Relaxed structures from a DFT study of Bi on Se's site in free-standing monolayer SnSe (puckered)

They can include metastable forms and reference structures, such as a clean host or a free molecule. Learned potentials proposed many of the starting structures, and made any amorphous part.

A slab (BiSe49Sn50, charge +1), relaxed in r2SCAN+rVV10:
100
Lattice="20.8404 0 0 0 22.4615 0 0 0 19" pbc="T T F"
Sn 16.641 0.014 7.795
Sn 4.193 0.091 7.816
Se 18.785 2.624 7.848
Sn 16.665 4.529 7.847
Sn 0.059 4.557 7.788
Sn 4.199 4.559 7.824
Sn 0.002 9.027 7.848
Sn 20.828 17.947 7.776
Sn 16.65 17.984 7.85
Se 2.076 20.663 7.845
Sn 8.34 0.027 7.852
Sn 12.488 0.014 7.852
Sn 8.345 4.538 7.868
Sn 12.491 4.54 7.858
Sn 4.189 9.041 7.857
Sn 8.364 9.045 7.883
Sn 12.536 8.991 7.943
Sn 16.692 9.027 7.862
Sn 4.178 13.491 7.874
Sn 8.359 13.504 7.949
Sn 12.506 13.537 7.909
Sn 16.655 13.507 7.879
Sn 20.835 13.491 7.855
Sn 4.14 18.035 7.911
Sn 8.312 18.03 7.912
Sn 12.481 17.989 7.889
Se 2.112 2.672 8.028
Se 18.741 20.633 7.991
Sn 20.817 0.116 8.123
Se 6.261 2.661 8.093
Se 10.423 2.664 8.114
Se 14.581 2.667 8.061
Se 10.448 7.142 8.121
Se 14.644 7.085 8.111
Se 2.095 7.163 8.075
Se 6.284 7.183 8.084
Se 18.747 7.156 8.096
Se 2.09 11.629 8.111
Se 6.288 11.624 8.14
Se 18.745 11.631 8.114
Se 14.561 11.656 8.149
Se 2.101 16.116 8.1
Se 14.56 16.105 8.108
Se 18.75 16.108 8.083
Se 6.237 20.641 8.118
Se 10.409 20.607 8.141
Se 14.58 20.607 8.114
Se 10.441 11.621 8.167
Se 10.381 16.148 8.167
Se 6.213 16.162 8.162
Se 0.01 18.39 10.443
Sn 1.977 20.316 10.446
Se 4.149 0.393 10.513
Se 8.334 0.411 10.526
Se 12.498 0.411 10.518
Se 16.678 0.463 10.49
Sn 18.678 2.284 10.465
Se 0.013 4.892 10.468
Se 8.335 4.906 10.538
Se 12.536 4.898 10.547
Se 4.208 4.957 10.495
Se 4.171 9.386 10.531
Se 16.669 9.4 10.531
Se 20.838 9.381 10.519
Se -0.002 13.872 10.522
Se 4.163 13.863 10.545
Se 16.68 13.892 10.547
Se 16.645 18.316 10.519
Se 16.827 4.724 10.56
Se 12.559 9.334 10.614
Se 8.365 9.382 10.565
Se 8.317 13.89 10.619
Se 12.488 13.905 10.578
Se 8.291 18.406 10.586
Se 12.499 18.369 10.565
Se 4.049 18.496 10.601
Sn 18.736 20.267 10.646
Sn 14.536 2.305 10.731
Sn 2.216 2.381 10.722
Sn 2.103 6.785 10.747
Sn 6.254 2.272 10.76
Sn 10.414 2.282 10.782
Sn 14.645 6.698 10.761
Sn 6.271 6.817 10.761
Sn 10.414 6.769 10.791
Sn 18.817 6.75 10.763
Sn 6.262 11.246 10.813
Sn 10.465 11.227 10.836
Sn 2.081 11.252 10.787
Sn 14.609 11.263 10.822
Sn 18.758 11.256 10.789
Sn 2.07 15.733 10.776
Sn 6.23 15.742 10.819
Sn 10.415 15.764 10.839
Sn 14.597 15.779 10.791
Sn 18.754 15.751 10.762
Sn 10.401 20.249 10.815
Sn 14.581 20.204 10.781
Sn 6.233 20.318 10.794
Bi 0.073 0.292 11.224

A slab (BiSe49Sn50, charge +1), relaxed in HSE06:
100
Lattice="20.9809 0 0 0 22.5508 0 0 0 19" pbc="T T F"
Sn 16.738 0.018 7.837
Sn 4.241 0.127 7.825
Sn 20.941 18.003 7.783
Se 2.093 20.766 7.756
Sn 8.407 0.039 7.89
Sn 12.567 0.009 7.902
Sn 16.782 4.532 7.941
Sn 0.066 4.57 7.872
Sn 4.231 4.593 7.873
Sn 8.418 4.574 7.903
Sn 12.579 4.563 7.922
Sn 16.815 9.046 7.939
Sn 0.001 9.054 7.916
Sn 4.219 9.073 7.909
Sn 8.423 9.092 7.934
Sn 4.198 13.542 7.929
Sn 20.97 13.533 7.904
Sn 16.765 13.557 7.934
Sn 12.546 18.05 7.926
Sn 16.739 18.054 7.891
Se 18.929 2.617 7.952
Sn 12.636 9.023 8.004
Sn 8.412 13.55 7.995
Sn 12.59 13.591 7.964
Sn 4.143 18.131 7.951
Sn 8.347 18.108 7.969
Se 18.854 20.735 8.004
Sn 20.935 0.127 8.126
Se 2.135 2.699 8.069
Se 6.321 2.696 8.071
Se 10.498 2.681 8.112
Se 14.679 2.686 8.084
Se 2.108 7.187 8.085
Se 6.335 7.22 8.088
Se 10.534 7.19 8.132
Se 18.876 7.173 8.128
Se 2.099 11.672 8.119
Se 6.319 11.672 8.142
Se 18.869 11.674 8.124
Se 2.102 16.201 8.097
Se 14.647 16.166 8.101
Se 18.867 16.172 8.073
Se 6.28 20.746 8.097
Se 10.475 20.691 8.127
Se 14.667 20.687 8.109
Se 14.76 7.089 8.153
Se 10.508 11.67 8.176
Se 14.665 11.708 8.167
Se 10.429 16.213 8.17
Se 6.216 16.26 8.213
Sn 1.902 20.373 10.31
Se 4.214 0.431 10.509
Se 16.774 0.459 10.525
Se 0.035 4.92 10.544
Se 4.257 4.987 10.54
Se 20.976 18.489 10.457
Se 8.389 0.415 10.564
Se 12.573 0.412 10.566
Sn 18.779 2.301 10.566
Se 8.406 4.934 10.571
Se 12.614 4.918 10.612
Se 4.2 9.422 10.584
Se 8.424 9.431 10.615
Se 16.785 9.437 10.605
Se 20.977 9.411 10.587
Se 4.178 13.92 10.6
Se 20.974 13.932 10.57
Se 12.561 13.97 10.629
Se 16.792 13.959 10.602
Se 12.565 18.436 10.6
Se 16.739 18.388 10.553
Se 8.321 18.514 10.632
Se 3.974 18.707 10.644
Sn 6.307 2.308 10.74
Se 16.96 4.708 10.653
Se 12.652 9.374 10.673
Se 8.357 13.948 10.666
Sn 18.865 15.81 10.75
Sn 18.827 20.385 10.664
Sn 10.486 2.293 10.777
Sn 14.624 2.304 10.752
Sn 2.256 2.403 10.761
Sn 14.728 6.717 10.798
Sn 2.134 6.82 10.757
Sn 6.326 6.849 10.762
Sn 10.482 6.804 10.8
Sn 18.961 6.764 10.793
Sn 2.096 11.29 10.791
Sn 6.301 11.292 10.812
Sn 10.538 11.274 10.841
Sn 14.713 11.307 10.834
Sn 18.886 11.297 10.797
Sn 2.069 15.794 10.772
Sn 10.48 15.835 10.838
Sn 14.686 15.857 10.785
Sn 10.46 20.333 10.802
Sn 14.663 20.271 10.776
Sn 6.276 20.481 10.775
Sn 6.271 15.786 10.855
Bi 0.239 0.157 11.244

A slab (BiSe49Sn50, charge +1, net moment 2 μB), relaxed in HSE06:
100
Lattice="20.9809 0 0 0 22.5508 0 0 0 19" pbc="T T F"
Sn 4.238 0.05 7.773
Sn 8.407 0.018 7.826
Sn 12.574 0.018 7.826
Sn 16.742 0.049 7.774
Sn -0.001 4.591 7.772
Sn 4.235 4.58 7.815
Sn 8.416 4.573 7.831
Sn 12.566 4.572 7.832
Sn 16.746 4.58 7.818
Sn -0.001 18.03 7.795
Se 2.103 2.684 7.87
Se 18.878 2.683 7.872
Sn 0 9.071 7.864
Sn 4.191 9.073 7.877
Sn 8.389 9.077 7.917
Sn 12.596 9.076 7.919
Sn 16.79 9.072 7.88
Sn 0 13.552 7.883
Sn 4.198 13.56 7.897
Sn 8.39 13.571 7.942
Sn 12.591 13.57 7.943
Sn 16.784 13.559 7.899
Sn 4.195 18.081 7.894
Sn 8.396 18.068 7.888
Sn 12.584 18.067 7.888
Sn 16.784 18.08 7.896
Se 2.104 20.74 7.908
Se 18.876 20.741 7.91
Se 6.318 2.699 7.995
Se 10.49 2.684 8.037
Se 14.663 2.698 7.996
Se 2.101 7.187 8.042
Se 18.881 7.187 8.045
Se 6.296 20.707 8.044
Se 14.683 20.707 8.045
Sn -0.001 0.082 8.099
Se 6.279 7.171 8.055
Se 10.492 7.211 8.071
Se 14.703 7.17 8.061
Se 2.101 11.681 8.087
Se 6.302 11.692 8.113
Se 10.49 11.67 8.126
Se 14.679 11.691 8.114
Se 18.881 11.681 8.088
Se 2.101 16.193 8.071
Se 6.287 16.198 8.091
Se 10.49 16.197 8.115
Se 14.693 16.196 8.092
Se 18.879 16.192 8.072
Se 10.49 20.687 8.053
Se 4.214 0.479 10.45
Se 8.401 0.419 10.49
Se 12.578 0.418 10.491
Se 16.765 0.477 10.45
Sn 2.225 2.388 10.501
Sn 18.754 2.385 10.501
Se 4.141 4.849 10.517
Se 16.844 4.843 10.52
Se 0.002 4.893 10.457
Se 8.39 4.935 10.511
Se 12.593 4.931 10.512
Se 0.002 9.411 10.539
Se 0 13.935 10.55
Se 0 18.497 10.466
Sn 2.047 20.372 10.537
Sn 18.932 20.372 10.54
Se 4.191 9.42 10.55
Se 8.373 9.403 10.596
Se 12.608 9.403 10.597
Se 16.792 9.418 10.553
Se 4.186 13.948 10.567
Se 16.795 13.947 10.569
Se 8.386 13.954 10.608
Se 12.594 13.952 10.609
Se 4.17 18.496 10.567
Se 8.378 18.471 10.556
Se 12.601 18.471 10.556
Se 16.81 18.494 10.568
Sn 6.344 2.319 10.665
Sn 10.49 2.292 10.704
Sn 14.636 2.319 10.666
Sn 2.071 6.791 10.704
Sn 6.292 6.778 10.709
Sn 10.494 6.81 10.736
Sn 14.694 6.774 10.715
Sn 18.91 6.789 10.706
Sn 2.093 15.809 10.744
Sn 18.888 15.808 10.745
Sn 10.49 20.339 10.73
Sn 6.299 20.352 10.72
Sn 14.681 20.35 10.721
Sn 2.095 11.294 10.756
Sn 6.278 11.297 10.78
Sn 10.491 11.279 10.791
Sn 14.704 11.294 10.781
Sn 18.887 11.293 10.757
Sn 6.28 15.835 10.761
Sn 10.49 15.823 10.788
Sn 14.7 15.833 10.762
Bi 0 0.313 11.228

A slab (BiSe49Sn50, charge +1), relaxed in HSE06:
100
Lattice="20.9809 0 0 0 22.5508 0 0 0 19" pbc="T T F"
Sn 0.002 22.333 7.593
Sn 0.025 17.987 7.797
Se 18.827 20.595 7.84
Sn 12.578 0.051 7.899
Sn 16.747 0.067 7.851
Sn 12.615 4.552 7.941
Sn 16.759 4.633 7.935
Sn 12.619 9.112 7.948
Sn 16.806 9.052 7.949
Sn 0.018 13.521 7.913
Sn 4.199 13.534 7.932
Sn 12.566 13.522 7.923
Sn 8.342 13.558 7.926
Sn 16.798 13.551 7.904
Sn 4.231 18.038 7.873
Sn 16.782 18.036 7.866
Sn 8.403 18.054 7.883
Sn 12.587 18.061 7.874
Sn 8.407 0.057 7.952
Sn 8.47 4.595 8.019
Sn 4.128 9.031 8.032
Sn 8.458 9.089 8.021
Sn 20.967 9.053 8.017
Se 18.881 16.165 8.049
Se 2.191 20.668 8.012
Sn 4.204 0.138 8.061
Se 14.693 2.681 8.12
Se 10.404 11.604 8.111
Se 14.671 11.69 8.113
Se 2.129 16.163 8.077
Se 6.322 16.159 8.098
Se 10.495 16.199 8.094
Se 14.662 16.155 8.098
Se 10.48 20.722 8.102
Se 14.692 20.736 8.066
Se 10.519 2.683 8.18
Se 18.813 2.781 8.246
Sn 20.958 4.497 8.194
Sn 4.351 4.74 8.207
Se 6.142 6.993 8.204
Se 10.499 7.232 8.177
Se 14.671 7.238 8.164
Se 18.895 7.16 8.232
Se 2.11 11.649 8.17
Se 6.292 11.676 8.181
Se 18.889 11.679 8.151
Se 6.265 20.787 8.169
Se 6.333 2.781 8.268
Se 2.074 7.188 8.306
Se 1.63 2.262 8.864
Se 16.782 0.381 10.527
Bi 0.111 0.55 10.515
Se 4.216 18.421 10.547
Se 20.975 18.429 10.459
Se 12.625 18.466 10.536
Se 16.869 18.511 10.544
Sn 18.95 20.339 10.483
Se 8.452 0.412 10.629
Se 12.608 0.381 10.579
Se 12.607 4.938 10.608
Se 16.711 4.997 10.611
Se 12.575 9.497 10.623
Se 16.769 9.476 10.61
Se 0.006 13.948 10.572
Se 4.2 13.947 10.597
Se 12.546 13.901 10.586
Se 8.402 13.966 10.591
Se 16.775 13.958 10.57
Se 8.412 18.425 10.551
Se 8.451 4.972 10.696
Se 8.332 9.371 10.673
Se 4.199 9.453 10.691
Se 20.965 9.459 10.682
Sn 18.898 15.828 10.734
Sn 2.097 20.3 10.675
Sn 14.708 20.366 10.74
Se 4.34 0.415 10.768
Sn 10.557 2.282 10.842
Sn 14.7 2.257 10.781
Se 20.904 4.983 10.831
Sn 14.663 6.858 10.838
Sn 10.472 11.316 10.796
Sn 18.866 11.342 10.83
Sn 14.692 11.357 10.797
Sn 2.112 15.817 10.757
Sn 6.295 15.839 10.775
Sn 10.473 15.837 10.77
Sn 14.656 15.786 10.759
Sn 6.322 20.28 10.819
Sn 10.52 20.31 10.766
Sn 6.45 2.306 10.923
Sn 18.704 2.411 10.907
Se 4.155 4.917 10.871
Sn 6.36 6.827 10.902
Sn 10.562 6.837 10.855
Sn 18.813 6.857 10.917
Sn 2.09 11.334 10.85
Sn 6.272 11.324 10.853
Sn 2.02 6.849 10.982
Sn 2.519 2.363 11.407

A slab (BiSe49Sn50, charge +1), relaxed in HSE06:
100
Lattice="20.9809 0 0 0 22.5508 0 0 0 19" pbc="T T F"
Sn 4.214 0.06 7.831
Sn 16.767 0.059 7.828
Sn 0.001 4.579 7.769
Sn 4.221 4.567 7.844
Sn 16.759 4.568 7.845
Sn 0 9.074 7.836
Sn 0 18.019 7.77
Sn 8.399 0.032 7.89
Sn 12.581 0.032 7.889
Se 2.099 2.666 7.876
Se 18.881 2.667 7.873
Sn 8.405 4.554 7.888
Sn 12.575 4.554 7.888
Sn 8.395 9.05 7.927
Sn 12.587 9.049 7.928
Sn 4.205 9.073 7.859
Sn 16.776 9.073 7.859
Sn 0 13.553 7.851
Sn 4.217 13.562 7.878
Sn 8.406 13.583 7.949
Sn 12.575 13.583 7.947
Sn 16.764 13.561 7.877
Sn 4.193 18.089 7.896
Sn 8.392 18.104 7.935
Sn 12.587 18.103 7.933
Sn 16.787 18.088 7.894
Se 2.091 20.741 7.907
Se 18.888 20.739 7.91
Se 6.302 2.674 8.043
Se 14.678 2.675 8.042
Se 2.111 7.199 8.014
Se 18.87 7.199 8.015
Se 2.112 11.687 8.044
Se 18.869 11.687 8.043
Se 2.113 16.179 8.034
Se 18.868 16.179 8.032
Sn 0.001 0.117 8.119
Se 10.49 2.671 8.087
Se 6.287 7.163 8.055
Se 10.491 7.165 8.084
Se 14.695 7.161 8.056
Se 6.334 11.695 8.095
Se 10.49 11.676 8.128
Se 14.647 11.695 8.094
Se 6.29 16.215 8.098
Se 10.489 16.235 8.136
Se 14.689 16.214 8.095
Se 6.282 20.719 8.092
Se 10.49 20.699 8.117
Se 14.698 20.718 8.09
Se 0 4.93 10.443
Se -0.001 18.446 10.437
Se 4.164 0.454 10.527
Se 16.816 0.455 10.525
Sn 2.192 2.337 10.523
Sn 18.79 2.335 10.519
Se 4.133 4.867 10.534
Se 16.851 4.862 10.537
Se 0 9.43 10.506
Se 4.198 9.436 10.529
Se 16.783 9.436 10.529
Se -0.001 13.929 10.516
Se 4.189 13.938 10.548
Se 16.791 13.939 10.545
Sn 2.045 20.36 10.531
Sn 18.933 20.361 10.534
Se 8.387 0.421 10.559
Se 12.594 0.421 10.558
Se 8.372 4.923 10.565
Se 12.609 4.923 10.566
Se 8.381 9.398 10.602
Se 12.602 9.397 10.602
Se 8.389 13.963 10.617
Se 12.593 13.964 10.615
Se 4.139 18.481 10.576
Se 8.365 18.475 10.611
Se 12.616 18.475 10.609
Se 16.84 18.479 10.573
Sn 6.318 2.316 10.713
Sn 14.662 2.316 10.712
Sn 2.072 6.808 10.683
Sn 6.266 6.78 10.718
Sn 14.716 6.778 10.719
Sn 18.91 6.807 10.684
Sn 2.097 11.309 10.717
Sn 18.884 11.309 10.716
Sn 2.091 15.808 10.711
Sn 18.889 15.808 10.709
Sn 10.49 2.295 10.755
Sn 10.49 6.795 10.753
Sn 6.288 11.301 10.765
Sn 10.491 11.269 10.795
Sn 14.693 11.301 10.764
Sn 6.277 15.828 10.764
Sn 10.491 15.832 10.804
Sn 14.704 15.83 10.761
Sn 6.28 20.345 10.759
Sn 10.49 20.345 10.788
Sn 14.7 20.343 10.758
Bi 0.004 0.331 11.231

A slab (BiSe49Sn50, net moment 1 μB), relaxed in HSE06:
100
Lattice="20.9809 0 0 0 22.5508 0 0 0 19" pbc="T T F"
Sn 8.39 0.031 7.81
Sn 12.584 0.027 7.808
Sn 16.774 0.021 7.805
Sn 4.205 0.05 7.825
Sn 0.031 4.519 7.822
Sn 4.195 4.542 7.817
Sn 8.39 4.547 7.805
Sn 12.584 4.547 7.8
Sn 16.789 4.536 7.825
Sn 0 9.04 7.784
Sn 12.6 9.042 7.798
Sn 16.799 9.044 7.781
Sn 4.198 9.053 7.777
Sn 8.404 9.062 7.772
Sn 4.194 13.559 7.769
Sn 8.395 13.564 7.788
Sn 12.594 13.572 7.772
Sn 16.782 13.562 7.769
Sn 20.977 13.561 7.773
Sn 4.181 18.104 7.828
Sn 8.384 18.082 7.797
Sn 12.578 18.062 7.784
Sn 16.775 18.081 7.799
Sn 20.973 18.066 7.759
Se 18.89 2.63 7.927
Se 6.306 7.194 7.95
Se 10.492 11.682 7.948
Se 14.668 16.185 7.938
Se 2.097 20.723 7.896
Se 18.872 20.714 7.947
Se 2.114 2.646 8.018
Se 6.295 2.668 8.006
Se 10.489 2.671 7.991
Se 14.684 2.672 7.985
Se 2.097 7.172 7.975
Se 10.502 7.174 7.971
Se 14.707 7.153 7.97
Se 18.884 7.168 7.987
Se 2.097 11.687 7.956
Se 6.297 11.684 7.954
Se 14.685 11.691 7.959
Se 18.881 11.686 7.957
Se 2.1 16.204 7.963
Se 6.281 16.212 7.963
Se 10.475 16.195 7.968
Se 18.88 16.198 7.954
Se 6.295 20.706 8.003
Se 10.485 20.707 7.996
Se 14.677 20.697 7.996
Sn 20.977 0.085 8.177
Se -0.001 9.44 10.445
Se 4.198 9.438 10.439
Se 8.405 9.447 10.436
Se 16.783 9.441 10.441
Se 4.193 13.94 10.435
Se 12.582 13.933 10.435
Se 16.787 13.947 10.433
Se 20.978 13.936 10.437
Se 0.002 18.442 10.431
Se 4.228 0.384 10.507
Se 8.401 0.411 10.477
Se 12.577 0.415 10.471
Se 16.757 0.423 10.489
Se 0.004 4.919 10.482
Se 8.396 4.942 10.464
Se 12.598 4.933 10.467
Se 16.82 4.882 10.502
Se 4.23 4.978 10.474
Se 12.603 9.431 10.457
Se 8.38 13.934 10.452
Se 8.389 18.437 10.468
Se 12.574 18.424 10.458
Se 16.735 18.375 10.467
Se 4.18 18.45 10.506
Sn 2.039 20.344 10.521
Sn 18.799 2.266 10.572
Sn 2.105 6.81 10.648
Sn 6.307 6.846 10.625
Sn 10.49 6.81 10.641
Sn 14.708 6.788 10.636
Sn 2.098 11.313 10.624
Sn 6.301 11.313 10.623
Sn 10.505 11.324 10.619
Sn 14.691 11.317 10.628
Sn 18.881 11.313 10.625
Sn 2.093 15.812 10.628
Sn 6.278 15.826 10.624
Sn 10.489 15.797 10.634
Sn 14.699 15.839 10.611
Sn 18.876 15.815 10.619
Sn 18.889 20.332 10.596
Sn 2.23 2.33 10.711
Sn 6.31 2.276 10.67
Sn 10.487 2.297 10.657
Sn 14.65 2.299 10.65
Sn 18.908 6.79 10.657
Sn 6.291 20.316 10.667
Sn 10.483 20.309 10.657
Sn 14.677 20.27 10.655
Bi 0.039 0.284 11.241

A slab (BiSe49Sn50, net moment 1 μB), relaxed in HSE06:
100
Lattice="20.9809 0 0 0 22.5508 0 0 0 19" pbc="T T F"
Sn 4.2 0.037 7.824
Sn 8.393 0.031 7.812
Sn 12.589 0.03 7.812
Sn 16.78 0.035 7.822
Sn 0.001 4.512 7.806
Sn 4.19 4.533 7.812
Sn 8.393 4.543 7.794
Sn 12.589 4.543 7.794
Sn 16.791 4.532 7.811
Sn 0 9.043 7.764
Sn 4.192 9.05 7.759
Sn 8.394 9.049 7.768
Sn 12.589 9.048 7.769
Sn 16.789 9.049 7.759
Sn 0 13.566 7.76
Sn 4.2 13.564 7.758
Sn 8.395 13.572 7.77
Sn 12.587 13.573 7.769
Sn 16.781 13.564 7.757
Sn 0 18.069 7.755
Sn 4.193 18.097 7.816
Sn 8.393 18.08 7.794
Sn 12.588 18.079 7.793
Sn 16.787 18.096 7.814
Se 6.291 7.172 7.94
Se 14.692 7.17 7.941
Se 2.1 11.69 7.936
Se 6.302 11.691 7.94
Se 10.491 11.684 7.934
Se 14.679 11.692 7.94
Se 18.882 11.689 7.937
Se 6.296 16.203 7.948
Se 14.684 16.202 7.947
Se 2.104 20.716 7.928
Se 18.878 20.716 7.929
Se 2.1 2.632 7.966
Se 18.883 2.63 7.962
Se 6.294 2.666 7.993
Se 10.49 2.668 7.989
Se 14.687 2.666 7.992
Se 2.1 7.174 7.959
Se 10.491 7.168 7.954
Se 18.882 7.173 7.959
Se 2.102 16.202 7.953
Se 10.49 16.204 7.968
Se 18.88 16.202 7.953
Se 6.295 20.704 8.007
Se 10.49 20.71 8.002
Se 14.685 20.703 8.006
Sn 0 0.095 8.187
Se 0 9.442 10.425
Se 4.199 9.444 10.42
Se 8.391 9.437 10.429
Se 12.591 9.437 10.43
Se 16.782 9.444 10.419
Se 0 13.936 10.424
Se 4.194 13.941 10.424
Se 8.391 13.935 10.434
Se 12.589 13.934 10.433
Se 16.788 13.942 10.423
Se 0 18.436 10.427
Se 4.221 0.403 10.511
Se 8.4 0.416 10.478
Se 12.581 0.415 10.478
Se 16.761 0.403 10.508
Se 0 4.927 10.465
Se 4.196 4.938 10.477
Se 8.388 4.939 10.457
Se 12.594 4.939 10.456
Se 16.788 4.934 10.477
Se 4.211 18.409 10.492
Se 8.395 18.433 10.469
Se 12.585 18.433 10.467
Se 16.769 18.406 10.49
Sn 2.205 2.3 10.644
Sn 18.778 2.297 10.637
Sn 2.088 6.805 10.631
Sn 6.289 6.821 10.613
Sn 10.491 6.812 10.625
Sn 14.694 6.818 10.613
Sn 18.894 6.804 10.631
Sn 2.1 11.316 10.605
Sn 6.298 11.317 10.609
Sn 10.492 11.321 10.605
Sn 14.684 11.317 10.609
Sn 18.881 11.316 10.605
Sn 2.099 15.813 10.618
Sn 6.283 15.828 10.613
Sn 10.491 15.799 10.632
Sn 14.699 15.829 10.613
Sn 18.882 15.814 10.617
Sn 2.071 20.333 10.563
Sn 18.909 20.332 10.565
Sn 6.318 2.29 10.659
Sn 10.491 2.299 10.656
Sn 14.663 2.29 10.658
Sn 6.297 20.295 10.667
Sn 10.491 20.312 10.663
Sn 14.684 20.293 10.666
Bi 0.002 0.288 11.245

A slab (BiSe49Sn50, charge -1), relaxed in r2SCAN+rVV10:
100
Lattice="20.8404 0 0 0 22.4615 0 0 0 19" pbc="T T F"
Sn 4.151 9.005 7.744
Sn 8.338 9.03 7.69
Sn 12.505 9.03 7.69
Sn 16.691 9.005 7.744
Sn 4.154 13.522 7.719
Sn 8.324 13.514 7.669
Sn 12.518 13.516 7.67
Sn 16.687 13.525 7.721
Sn 8.336 17.985 7.711
Sn 12.504 17.987 7.713
Sn 8.332 0.036 7.785
Sn 12.51 0.035 7.785
Sn 4.135 4.496 7.836
Sn 8.324 4.525 7.767
Sn 12.52 4.525 7.766
Sn 16.707 4.495 7.835
Sn -0.001 8.989 7.771
Sn 0.001 13.531 7.751
Sn 4.164 18.035 7.795
Sn 16.679 18.037 7.795
Sn 0.003 18.051 7.815
Sn 4.169 0.019 7.856
Sn 16.676 0.018 7.858
Sn 0 4.45 7.901
Se 6.221 11.647 7.942
Se 14.621 11.649 7.942
Se 10.42 11.654 7.9
Se 6.263 16.128 7.939
Se 10.42 16.11 7.933
Se 14.577 16.13 7.937
Se 10.421 2.673 8.021
Se 2.07 7.132 8.049
Se 18.769 7.13 8.05
Se 6.252 7.171 7.973
Se 10.422 7.164 7.97
Se 14.588 7.171 7.974
Se 2.072 11.656 7.987
Se 18.767 11.658 7.986
Se 2.075 16.166 8.013
Se 18.769 16.168 8.012
Se 6.274 20.613 8.034
Se 10.42 20.643 8.005
Se 14.568 20.612 8.034
Se 6.246 2.663 8.07
Se 14.595 2.661 8.069
Se 2.106 20.615 8.062
Se 18.737 20.612 8.061
Se 2.09 2.611 8.159
Se 18.75 2.611 8.161
Sn 0.001 0.068 8.324
Se 8.344 9.446 10.342
Se 12.497 9.447 10.342
Se 8.335 13.867 10.325
Se 12.506 13.868 10.326
Se 8.359 0.418 10.448
Se 12.481 0.415 10.448
Se 8.346 4.948 10.417
Se 12.496 4.948 10.416
Se -0.001 9.424 10.428
Se 4.169 9.419 10.4
Se 16.671 9.42 10.399
Se 0 13.901 10.415
Se 4.17 13.904 10.381
Se 16.672 13.907 10.383
Se 8.37 18.335 10.379
Se 12.472 18.335 10.381
Se 4.243 0.365 10.526
Se 16.598 0.366 10.528
Se 4.214 4.98 10.479
Se 16.625 4.978 10.478
Se 4.25 18.289 10.456
Se 16.593 18.287 10.457
Se 0.005 18.368 10.494
Se -0.001 4.895 10.555
Sn 6.273 6.84 10.648
Sn 10.421 6.811 10.641
Sn 14.569 6.839 10.65
Sn 6.263 11.294 10.611
Sn 10.422 11.335 10.574
Sn 14.579 11.296 10.611
Sn 10.421 15.716 10.6
Sn 6.242 15.788 10.612
Sn 14.599 15.794 10.61
Sn 6.272 2.259 10.732
Sn 10.421 2.297 10.686
Sn 14.569 2.258 10.731
Sn 2.086 6.777 10.721
Sn 18.753 6.775 10.722
Sn 2.087 11.282 10.651
Sn 18.754 11.283 10.65
Sn 2.094 15.765 10.67
Sn 18.748 15.767 10.669
Sn 6.267 20.181 10.693
Sn 10.421 20.213 10.66
Sn 14.579 20.181 10.693
Sn 2.056 20.258 10.719
Sn 18.797 20.258 10.718
Sn 2.196 2.277 10.86
Sn 18.648 2.278 10.862
Bi 0.001 0.254 11.331

A slab (BiSe49Sn50, charge -1), relaxed in HSE06:
100
Lattice="20.9809 0 0 0 22.5508 0 0 0 19" pbc="T T F"
Sn 16.803 9.026 7.75
Sn 8.393 9.051 7.706
Sn 12.59 9.05 7.706
Sn 0 13.573 7.75
Sn 4.182 13.563 7.723
Sn 8.381 13.555 7.683
Sn 12.602 13.555 7.683
Sn 16.8 13.564 7.721
Sn 8.393 18.044 7.725
Sn 12.587 18.044 7.723
Sn 8.387 0.025 7.804
Sn 12.594 0.023 7.804
Sn 8.381 4.532 7.787
Sn 12.603 4.531 7.786
Sn 0 9.011 7.774
Sn 4.179 9.026 7.751
Se 10.491 11.684 7.84
Sn 0 18.111 7.809
Sn 4.192 18.1 7.805
Sn 16.789 18.1 7.803
Sn 4.193 0.01 7.867
Sn 16.786 0.006 7.866
Sn 0.001 4.457 7.907
Sn 4.164 4.503 7.851
Sn 16.82 4.501 7.85
Se 6.293 7.181 7.922
Se 10.491 7.177 7.92
Se 14.689 7.181 7.922
Se 2.088 11.69 7.922
Se 6.263 11.68 7.883
Se 14.72 11.68 7.882
Se 18.894 11.691 7.921
Se 2.088 16.221 7.946
Se 6.304 16.185 7.881
Se 10.489 16.159 7.877
Se 14.675 16.183 7.877
Se 18.894 16.221 7.944
Se 6.289 2.66 8.021
Se 10.491 2.668 7.975
Se 14.693 2.659 8.02
Se 2.085 7.145 7.993
Se 18.897 7.144 7.992
Se 2.113 20.693 8.005
Se 6.314 20.685 7.985
Se 10.489 20.713 7.957
Se 14.665 20.681 7.983
Se 18.868 20.69 8.005
Se 2.104 2.608 8.112
Se 18.88 2.607 8.111
Sn 20.978 0.054 8.305
Se 8.391 13.902 10.34
Se 12.591 13.903 10.339
Se 8.402 4.955 10.435
Se 12.581 4.955 10.435
Se 4.196 9.445 10.404
Se 16.786 9.445 10.403
Se 0 9.452 10.427
Se 8.398 9.469 10.356
Se 12.585 9.47 10.356
Se 0.001 13.941 10.412
Se 4.195 13.947 10.384
Se 16.787 13.949 10.383
Se 8.424 18.389 10.393
Se 12.554 18.388 10.393
Se 4.27 0.355 10.535
Se 8.415 0.406 10.466
Se 12.567 0.404 10.466
Se 16.712 0.353 10.533
Se 4.239 4.986 10.492
Se 16.744 4.984 10.491
Sn 14.679 11.328 10.549
Sn 10.492 11.368 10.514
Sn 10.491 15.759 10.541
Sn 14.706 15.849 10.548
Se 4.278 18.345 10.466
Se 16.701 18.339 10.465
Se 0.001 18.429 10.488
Sn 10.492 2.292 10.639
Se 0.001 4.913 10.554
Sn 10.492 6.825 10.591
Sn 6.31 6.853 10.598
Sn 14.673 6.852 10.597
Sn 2.1 11.32 10.585
Sn 6.304 11.327 10.55
Sn 18.882 11.32 10.584
Sn 2.108 15.818 10.601
Sn 6.279 15.845 10.551
Sn 18.875 15.819 10.599
Sn 6.305 20.244 10.641
Sn 14.676 20.241 10.64
Sn 10.49 20.273 10.609
Sn 6.313 2.254 10.682
Sn 14.671 2.252 10.681
Sn 2.101 6.797 10.665
Sn 18.881 6.796 10.665
Sn 2.047 20.336 10.66
Sn 18.934 20.336 10.661
Sn 2.202 2.269 10.809
Sn 18.78 2.267 10.808
Bi 0 0.245 11.317
